Relaxed structures from a DFT study of SiH3(NEt2) adsorbed on bare W(110)

They can include metastable forms and reference structures, such as a clean host or a free molecule. Learned potentials proposed many of the starting structures, and made any amorphous part.

A slab (C4H13NSiW64), relaxed in r2SCAN+rVV10 with the first 32 atoms held:
83
Lattice="10.9511 0 0 -3.6504 10.3248 0 0 0 28" pbc="T T F"
W 0.913 1.291 5
W 3.65 1.291 5
W 6.388 1.291 5
W 9.126 1.291 5
W 0 3.872 5
W 2.738 3.872 5
W 5.476 3.872 5
W 8.213 3.872 5
W -0.913 6.453 5
W 1.825 6.453 5
W 4.563 6.453 5
W 7.301 6.453 5
W -1.825 9.034 5
W 0.913 9.034 5
W 3.65 9.034 5
W 6.388 9.034 5
W 0 0 7.235
W 2.738 0 7.235
W 5.476 0 7.235
W 8.213 0 7.235
W -0.913 2.581 7.235
W 1.825 2.581 7.235
W 4.563 2.581 7.235
W 7.301 2.581 7.235
W -1.825 5.162 7.235
W 0.913 5.162 7.235
W 3.65 5.162 7.235
W 6.388 5.162 7.235
W -2.738 7.744 7.235
W 0 7.744 7.235
W 2.738 7.744 7.235
W 5.476 7.744 7.235
W 0.906 1.293 9.482
W 3.643 1.274 9.458
W 6.383 1.295 9.483
W 9.121 1.293 9.479
W -0.002 3.874 9.471
W 2.745 3.866 9.485
W 5.464 3.88 9.47
W 8.208 3.875 9.483
W 1.84 6.443 9.482
W 4.569 6.448 9.487
W -0.908 6.451 9.473
W 7.315 6.465 9.457
W -1.825 9.034 9.485
W 0.916 9.03 9.473
W 3.648 9.035 9.471
W 6.384 9.04 9.481
W 8.214 0.011 11.648
W 10.949 0.002 11.647
W 1.802 2.579 11.62
W -1.81 5.153 11.642
W 0.892 5.156 11.632
W -2.737 7.744 11.628
W -0.003 7.74 11.633
W 2.733 7.762 11.646
W 5.475 7.769 11.618
W -0.912 10.322 11.628
W 1.838 10.315 11.638
W 4.563 2.557 11.689
W 7.325 2.563 11.654
W 10.028 2.578 11.651
W 6.41 5.168 11.687
W 3.598 5.203 11.756
H 4.365 2.556 13.496
H 6.352 5.34 13.49
Si 5.271 4.011 13.646
N 3.806 5.059 14.06
H 2.488 7.472 14.094
H 2.49 3.436 14.178
H 4.962 6.796 14.244
H 1.775 4.972 14.612
C 2.677 4.358 14.735
C 4.172 6.297 14.811
H 5.873 3.613 14.951
C 3.029 7.263 15.032
H 3.415 8.213 15.403
H 2.283 6.892 15.737
H 4.61 6.009 15.776
C 2.904 4.016 16.199
H 3.806 3.417 16.331
H 2.056 3.429 16.554
H 2.982 4.901 16.832

A slab (C4H13NSiW64), relaxed in r2SCAN+rVV10 with the first 32 atoms held:
83
Lattice="10.9511 0 0 -3.6504 10.3248 0 0 0 28" pbc="T T F"
W 0.913 1.291 5
W 3.65 1.291 5
W 6.388 1.291 5
W 9.126 1.291 5
W 0 3.872 5
W 2.738 3.872 5
W 5.476 3.872 5
W 8.213 3.872 5
W -0.913 6.453 5
W 1.825 6.453 5
W 4.563 6.453 5
W 7.301 6.453 5
W -1.825 9.034 5
W 0.913 9.034 5
W 3.65 9.034 5
W 6.388 9.034 5
W 0 0 7.235
W 2.738 0 7.235
W 5.476 0 7.235
W 8.213 0 7.235
W -0.913 2.581 7.235
W 1.825 2.581 7.235
W 4.563 2.581 7.235
W 7.301 2.581 7.235
W -1.825 5.162 7.235
W 0.913 5.162 7.235
W 3.65 5.162 7.235
W 6.388 5.162 7.235
W -2.738 7.744 7.235
W 0 7.744 7.235
W 2.738 7.744 7.235
W 5.476 7.744 7.235
W 0.895 1.277 9.458
W 3.637 1.288 9.478
W 6.376 1.299 9.485
W 9.119 1.293 9.476
W 0.007 3.868 9.486
W 2.747 3.865 9.464
W 5.475 3.885 9.476
W 8.215 3.87 9.473
W -0.906 6.449 9.48
W 1.831 6.449 9.485
W 4.57 6.473 9.459
W 7.309 6.452 9.483
W -1.82 9.027 9.484
W 0.915 9.033 9.473
W 3.645 9.04 9.476
W 6.387 9.035 9.486
W 8.209 0.003 11.64
W 10.012 2.586 11.643
W -1.81 5.162 11.649
W 6.413 5.163 11.623
W -2.735 7.742 11.649
W 0.006 7.728 11.649
W 5.478 7.748 11.63
W 2.724 7.765 11.643
W -0.904 10.302 11.626
W 7.297 10.321 11.629
W 4.615 2.549 11.719
W 1.792 2.56 11.681
W 7.313 2.583 11.653
W 0.899 5.168 11.665
W 3.659 5.197 11.681
W 1.827 10.313 11.654
H 1.938 2.316 13.463
H 4.526 2.615 13.536
H 3.857 5.159 13.475
Si 3.056 3.632 13.55
N 2.808 3.788 15.222
H 2.623 6.541 15.346
H 1.033 2.685 15.363
H 2.889 1.032 15.547
H 4.529 4.951 15.527
C 1.911 2.911 15.975
C 3.582 4.733 16.03
C 2.825 6.028 16.289
C 2.582 1.618 16.417
H 1.544 3.47 16.842
H 1.869 5.831 16.777
H 3.405 6.695 16.929
H 1.9 1.009 17.014
H 3.472 1.821 17.016
H 3.848 4.245 16.975

A slab (C4H13NSiW64), relaxed in r2SCAN+rVV10 with the first 32 atoms held:
83
Lattice="10.9511 0 0 -3.6504 10.3248 0 0 0 28" pbc="T T F"
W 0.913 1.291 5
W 3.65 1.291 5
W 6.388 1.291 5
W 9.126 1.291 5
W 0 3.872 5
W 2.738 3.872 5
W 5.476 3.872 5
W 8.213 3.872 5
W -0.913 6.453 5
W 1.825 6.453 5
W 4.563 6.453 5
W 7.301 6.453 5
W -1.825 9.034 5
W 0.913 9.034 5
W 3.65 9.034 5
W 6.388 9.034 5
W 0 0 7.235
W 2.738 0 7.235
W 5.476 0 7.235
W 8.213 0 7.235
W -0.913 2.581 7.235
W 1.825 2.581 7.235
W 4.563 2.581 7.235
W 7.301 2.581 7.235
W -1.825 5.162 7.235
W 0.913 5.162 7.235
W 3.65 5.162 7.235
W 6.388 5.162 7.235
W -2.738 7.744 7.235
W 0 7.744 7.235
W 2.738 7.744 7.235
W 5.476 7.744 7.235
W 0.904 1.292 9.483
W 3.643 1.27 9.458
W 6.382 1.295 9.485
W 9.12 1.294 9.48
W -0.002 3.874 9.473
W 2.739 3.859 9.477
W 5.467 3.878 9.464
W 8.207 3.875 9.486
W 1.838 6.445 9.485
W -0.905 6.45 9.476
W 4.576 6.456 9.479
W 7.318 6.467 9.458
W -1.824 9.034 9.486
W 0.918 9.028 9.476
W 3.648 9.035 9.473
W 6.383 9.041 9.484
W 8.208 0.015 11.65
W 10.948 0.002 11.649
W 1.8 2.58 11.624
W 10.023 2.581 11.649
W -1.798 5.157 11.643
W -2.734 7.748 11.629
W 0.005 7.74 11.64
W 5.467 7.767 11.626
W -0.915 10.32 11.63
W 1.839 10.304 11.643
W 4.553 2.546 11.68
W 7.313 2.575 11.665
W 0.9 5.16 11.654
W 3.599 5.196 11.72
W 6.423 5.183 11.681
W 2.736 7.755 11.653
H 4.333 2.596 13.47
Si 5.162 4.112 13.549
H 3.693 5.122 13.539
H 6.277 5.432 13.462
N 5.414 3.947 15.219
H 5.339 1.187 15.342
H 7.281 4.887 15.316
H 3.594 2.953 15.537
H 5.59 6.693 15.604
C 4.561 3.078 16.033
C 6.409 4.725 15.957
C 5.19 1.715 16.286
C 5.873 6.062 16.45
H 6.162 1.815 16.773
H 6.756 4.117 16.799
H 4.55 1.105 16.927
H 4.35 3.588 16.98
H 6.629 6.591 17.033
H 4.99 5.926 17.078

A slab (C4H13NSiW64), relaxed in rev-vdW-DF2 with the first 32 atoms held:
83
Lattice="10.9873 0 0 -3.6624 10.3589 0 0 0 28.0924" pbc="T T F"
W 0.916 1.295 5.016
W 3.662 1.295 5.016
W 6.409 1.295 5.016
W 9.156 1.295 5.016
W 0 3.885 5.016
W 2.747 3.885 5.016
W 5.494 3.885 5.016
W 8.24 3.885 5.016
W -0.916 6.474 5.016
W 1.831 6.474 5.016
W 4.578 6.474 5.016
W 7.325 6.474 5.016
W -1.831 9.064 5.016
W 0.916 9.064 5.016
W 3.662 9.064 5.016
W 6.409 9.064 5.016
W 0 0 7.259
W 2.747 0 7.259
W 5.494 0 7.259
W 8.24 0 7.259
W -0.916 2.59 7.259
W 1.831 2.59 7.259
W 4.578 2.59 7.259
W 7.325 2.59 7.259
W -1.831 5.179 7.259
W 0.916 5.179 7.259
W 3.662 5.179 7.259
W 6.409 5.179 7.259
W -2.747 7.77 7.259
W 0 7.77 7.259
W 2.747 7.77 7.259
W 5.494 7.77 7.259
W 0.909 1.298 9.509
W 3.656 1.278 9.484
W 6.404 1.3 9.509
W 9.152 1.297 9.507
W -0.002 3.886 9.499
W 2.755 3.879 9.514
W 5.482 3.893 9.497
W 8.235 3.888 9.51
W -0.911 6.473 9.501
W 1.848 6.464 9.511
W 4.585 6.468 9.515
W 7.339 6.486 9.484
W -1.831 9.064 9.512
W 0.919 9.059 9.501
W 3.661 9.065 9.499
W 6.406 9.069 9.508
W 8.241 0.01 11.682
W 10.985 0.003 11.681
W 1.807 2.583 11.654
W 4.578 2.563 11.718
W 7.35 2.571 11.682
W 10.062 2.588 11.684
W -1.816 5.173 11.674
W 0.895 5.172 11.666
W 6.434 5.187 11.716
W -2.743 7.772 11.663
W -0.001 7.766 11.668
W 2.744 7.789 11.676
W 5.497 7.796 11.652
W 1.842 10.348 11.67
W -0.916 10.353 11.662
W 3.608 5.222 11.788
H 4.387 2.552 13.537
H 6.384 5.356 13.532
Si 5.306 4.011 13.687
N 3.83 5.064 14.105
H 2.507 3.434 14.2
H 2.524 7.518 14.161
H 4.988 6.812 14.28
H 1.791 4.972 14.671
C 2.7 4.353 14.778
C 4.201 6.303 14.86
H 5.919 3.605 14.995
C 3.057 7.27 15.103
H 3.451 8.213 15.51
H 4.657 6.011 15.824
H 2.3 6.88 15.799
C 2.935 3.983 16.239
H 3.837 3.364 16.359
H 2.075 3.397 16.594
H 3.031 4.862 16.891

A slab (C4H13NSiW64), relaxed in vdW-DF2 with the first 32 atoms held:
83
Lattice="11.2424 0 0 -3.7475 10.5994 0 0 0 28.7448" pbc="T T F"
W 0.937 1.325 5.133
W 3.747 1.325 5.133
W 6.558 1.325 5.133
W 9.369 1.325 5.133
W 0 3.975 5.133
W 2.811 3.975 5.133
W 5.622 3.975 5.133
W 8.431 3.975 5.133
W -0.937 6.625 5.133
W 1.873 6.625 5.133
W 4.684 6.625 5.133
W 7.495 6.625 5.133
W -1.874 9.274 5.133
W 0.937 9.274 5.133
W 3.747 9.274 5.133
W 6.558 9.274 5.133
W 0 0 7.428
W 2.811 0 7.428
W 5.622 0 7.428
W 8.431 0 7.428
W -0.937 2.65 7.428
W 1.873 2.65 7.428
W 4.684 2.65 7.428
W 7.495 2.65 7.428
W -1.874 5.299 7.428
W 0.937 5.299 7.428
W 3.747 5.299 7.428
W 6.558 5.299 7.428
W -2.811 7.95 7.428
W 0 7.95 7.428
W 2.811 7.95 7.428
W 5.622 7.95 7.428
W 0.932 1.328 9.732
W 3.742 1.309 9.709
W 6.55 1.331 9.733
W 9.366 1.327 9.728
W -0.002 3.976 9.721
W 2.823 3.971 9.746
W 5.609 3.983 9.731
W 8.424 3.98 9.733
W -0.932 6.624 9.725
W 1.891 6.613 9.734
W 4.692 6.615 9.746
W 7.509 6.635 9.709
W -1.873 9.274 9.736
W 0.94 9.27 9.724
W 3.746 9.276 9.721
W 6.554 9.279 9.732
W 1.85 2.639 11.925
W 7.531 2.624 11.949
W -1.861 5.293 11.946
W 0.917 5.292 11.94
W 0.001 7.947 11.943
W -2.807 7.953 11.936
W 2.81 7.97 11.943
W 5.626 7.976 11.924
W -0.939 10.593 11.936
W 1.884 10.591 11.945
W 8.431 0.008 11.956
W 11.24 0.002 11.955
W 4.691 2.623 12.011
W 10.297 2.649 11.956
W 6.584 5.302 12.01
W 3.675 5.354 12.077
H 4.551 2.643 13.858
H 6.507 5.425 13.852
Si 5.451 4.09 14.034
N 3.986 5.127 14.527
H 2.632 3.505 14.624
H 5.113 6.906 14.721
H 2.652 7.601 14.755
C 2.863 4.383 15.227
H 1.972 5.016 15.202
H 6.123 3.641 15.284
C 4.373 6.37 15.314
C 3.218 7.323 15.65
H 3.632 8.24 16.077
H 4.872 6.059 16.24
H 2.517 6.901 16.371
H 4.041 3.288 16.715
C 3.161 3.932 16.669
H 2.306 3.358 17.036
H 3.313 4.771 17.35
